Relaxed point defects in SnTa2O6 (C2/c)

Each is one defect in a periodic cell, named by the atoms that it adds and removes. Nearby atoms may have rearranged, and its site needn't be the most stable one. Unless it was free, the lattice is the bulk crystal's, which may come from another functional.

Zr in place of one Ta atom (O48Sn8Ta15Zr, charge +1), loosely relaxed in r2SCAN:
72
Lattice="8.5171 2.4352 5.5268 8.7471 2.4352 -5.5811 0.115 9.7409 -5.5539" pbc="T T T"
O 7.579 11.794 -8.868
O 6.326 9.502 -8.044
Sn 8.807 6.136 -6.985
Sn 8.765 11.085 -6.944
Ta 5.892 8.512 -6.499
O 3.956 9.462 -6.329
O 12.473 11.882 -6.338
O 7.532 7.643 -6.135
O 11.216 9.551 -5.943
O 6.397 9.886 -5.27
O 14.848 12.453 -5.321
O 6.257 5.086 -5.186
O 9.956 6.888 -5.089
O 1.509 9.435 -4.972
O 9.961 11.822 -5.037
O 4.966 7.577 -4.796
Ta 3.053 8.391 -4.751
O 13.578 10.059 -4.782
Ta 11.642 6.112 -4.723
Ta 11.591 11.009 -4.627
Sn 8.686 8.422 -4.273
Sn 8.788 3.587 -4.136
Zr 5.91 11.177 -3.844
Ta 14.436 13.429 -3.752
Ta 5.78 6.113 -3.707
O 12.46 7.602 -3.654
Ta 14.434 8.509 -3.675
O 3.848 5.19 -3.602
O 12.497 12.476 -3.632
O 16.078 9.353 -3.396
O 11.286 4.923 -3.294
O 7.419 6.958 -3.326
O 4.175 9.799 -3.332
O 2.558 7.498 -3.178
O 11.143 9.94 -3.165
O 7.631 11.788 -3.184
O 5.476 9.369 -2.716
O 6.245 4.662 -2.439
O 14.841 7.06 -2.448
O 1.279 5.272 -2.265
O 9.966 7.62 -2.324
O 10.007 12.539 -2.266
O 9.972 2.849 -2.249
O 4.922 2.139 -1.993
Ta 11.616 8.422 -1.962
O 13.518 9.421 -2.028
Ta 3.024 1.194 -1.878
O 13.55 4.569 -1.932
O 4.872 6.933 -1.93
Ta 11.622 3.677 -1.801
Ta 2.943 6.078 -1.848
Sn 8.602 6.227 -1.405
Sn 8.683 11.072 -1.389
Ta 5.713 3.667 -0.948
O 3.759 4.57 -0.861
Ta 14.379 6.025 -0.906
O 12.427 7.002 -0.852
Ta 5.569 8.426 -0.808
O 7.337 7.846 -0.702
O 16.06 5.288 -0.514
O 2.469 2.256 -0.439
O 7.303 2.784 -0.419
O 11.065 4.719 -0.4
O 11.062 9.493 -0.445
O 6.109 5.137 0.33
O 9.861 6.967 0.502
O 4.782 2.845 0.719
O 13.46 5.193 0.792
Ta 11.531 6.172 0.901
Sn 8.62 8.471 1.42
Sn 8.655 3.607 1.457
O 11.069 5.074 2.346

Zr in place of one Ta atom (O120Sn20Ta39Zr, charge -1), loosely relaxed in r2SCAN:
180
Lattice="8.402 2.4352 11.0807 -8.8621 2.4352 11.135 -0.23 -9.7409 11.1079" pbc="T T T"
O 1.182 0.397 3.306
Sn -0.077 -1.12 4.17
O -1.353 0.388 5.039
O 1.134 -0.383 6.073
O -3.897 0.308 6.391
Ta 2.805 -1.182 6.452
Sn -0.147 -3.745 6.941
Sn -0.142 1.124 6.949
Ta -3.087 -1.179 7.442
O 3.622 0.311 7.498
O -1.408 -0.398 7.808
O 2.311 -2.222 7.931
O -2.656 -2.645 8.729
O 1.066 -4.477 8.841
O 1.076 0.385 8.852
Ta 2.734 -3.678 9.224
O -3.972 -0.325 9.155
Ta 2.741 1.187 9.232
Sn -0.189 -5.996 9.723
Sn -0.184 -1.153 9.705
Ta -3.14 -3.687 10.208
Ta -3.108 1.195 10.211
O 3.569 -0.302 10.274
O -5.057 2.131 10.301
O -1.474 -4.489 10.59
O -1.46 0.333 10.57
O 2.265 -2.633 10.71
O -6.374 -0.206 10.729
O 2.266 2.234 10.713
O -2.719 -2.242 11.513
O 5.912 0.203 11.485
O 1.014 -5.25 11.609
O 1.016 -0.396 11.619
O -7.618 2.038 11.654
O -4.021 -4.57 11.946
O 4.607 -2.124 11.923
O -4.024 0.294 11.937
Ta 2.691 -6.057 12.004
Ta 2.684 -1.184 12.009
Ta -5.942 1.25 12.034
Sn -0.248 -8.62 12.501
Sn -0.25 -3.747 12.489
Sn -0.284 1.116 12.462
Ta -3.19 -6.056 12.986
O 3.503 -4.555 13.045
Ta -3.203 -1.186 12.985
O 3.509 0.31 13.048
Ta 5.435 1.253 12.963
O -5.12 -2.133 13.075
O -5.163 2.713 13.097
O 7.103 2.049 13.342
O -1.522 -5.257 13.366
O -1.531 -0.393 13.364
O 2.208 -7.101 13.484
O 2.203 -2.227 13.49
O -6.433 0.187 13.504
O 2.208 2.643 13.488
O -2.77 -7.513 14.281
O -2.775 -2.638 14.287
O 5.854 -0.203 14.258
O -2.717 2.18 14.31
O 0.963 -4.486 14.401
O -7.672 -2.057 14.433
O 0.957 0.388 14.403
O -4.062 -5.176 14.723
O 4.55 -2.739 14.696
O -4.084 -0.313 14.722
O 4.554 2.13 14.695
Ta 2.637 -8.558 14.782
Ta 2.63 -3.686 14.783
Ta -6.005 -1.25 14.811
Ta 2.621 1.186 14.781
Sn -0.31 -5.993 15.279
Sn -0.316 -1.123 15.27
Ta 5.375 -1.247 15.74
Ta -3.251 -8.555 15.765
O 3.449 -5.169 15.833
Ta -3.251 -3.679 15.77
O 3.45 -0.307 15.82
Ta -3.249 1.182 15.76
O -5.177 -2.74 15.853
O -5.178 2.126 15.857
O -1.582 -4.478 16.148
O 7.043 -2.052 16.115
O -1.592 0.361 16.173
O 2.142 -7.508 16.267
O -6.478 -5.067 16.292
O 2.145 -2.637 16.26
O -6.488 -0.2 16.287
O 2.156 2.232 16.264
O -2.828 -7.092 17.048
O 5.792 -4.663 17.036
O 5.791 0.198 17.039
O -2.832 -2.231 17.066
O -2.837 2.63 17.072
O 0.899 -5.254 17.186
O -7.731 -2.823 17.206
O 0.902 -0.387 17.179
O 4.492 -6.992 17.49
O -4.138 -4.564 17.499
O 4.489 -2.132 17.471
O -4.153 0.301 17.517
Ta 2.567 -6.061 17.56
Ta -6.06 -3.619 17.592
Ta 2.567 -1.186 17.56
Ta 2.565 3.688 17.559
Sn -0.374 1.126 18.047
Sn -0.374 -3.745 18.061
Ta -3.312 -6.063 18.542
Ta 5.316 -3.62 18.514
Ta -3.312 -1.182 18.546
Ta -3.312 3.686 18.542
O -5.233 -6.999 18.63
O 3.39 -4.564 18.606
O -5.243 -2.122 18.625
O 3.395 0.299 18.594
O -1.649 -5.254 18.93
O 6.982 -2.819 18.892
O -1.647 -0.381 18.933
O 2.089 -7.1 19.047
O 2.089 -2.237 19.038
O 2.087 2.636 19.037
O -6.539 -4.667 19.069
O -2.884 -7.541 19.796
O 5.74 -5.075 19.811
O -2.902 -2.631 19.838
O -2.895 2.236 19.845
O -7.781 -6.925 19.99
O 0.838 -4.482 19.964
O 0.852 0.379 19.952
O 4.436 -7.613 20.254
O -4.19 -5.181 20.271
Ta 2.509 -3.69 20.336
O 4.434 -2.743 20.25
O -4.2 -0.299 20.28
Ta 2.521 1.189 20.335
Ta -6.115 -6.125 20.368
Sn -0.443 -5.992 20.847
Sn -0.427 -1.123 20.826
Sn -0.423 3.741 20.825
Ta 5.267 -6.123 21.29
Ta -3.384 -3.682 21.328
Ta -3.371 1.185 21.321
O 3.342 -5.176 21.38
O -5.31 -2.723 21.384
O 3.342 -0.308 21.38
O 6.933 -6.922 21.67
O -1.727 -4.494 21.725
O -1.701 0.391 21.701
O -6.617 -5.071 21.836
O 2.038 -2.636 21.814
O -2.852 -7.16 22.533
O 5.689 -4.669 22.587
O -2.946 -2.204 22.601
O 0.797 -5.249 22.733
O 0.789 -0.386 22.737
O 4.383 -6.998 23.026
O -4.297 -4.484 22.995
Ta 2.457 -6.051 23.116
Ta 2.457 -1.186 23.112
Sn -0.47 -3.732 23.635
Sn -0.485 1.125 23.607
Zr -3.399 -6.039 24.072
Ta -3.428 -1.185 24.095
O 3.291 -4.563 24.156
O -1.645 -5.22 24.537
O -1.762 -0.384 24.48
O 1.995 -2.226 24.598
O -3.015 -2.643 25.387
O 0.763 -4.477 25.52
O -4.335 -5.164 25.889
Ta 2.416 -3.681 25.898
Sn -0.573 -5.995 26.32
Sn -0.544 -1.128 26.383
O 3.234 -5.176 26.937
Ta -3.487 -3.692 26.874
O -1.82 -4.482 27.274
O 0.687 -5.238 28.305
Sn -0.605 -3.749 29.151
O -1.875 -5.259 30.035
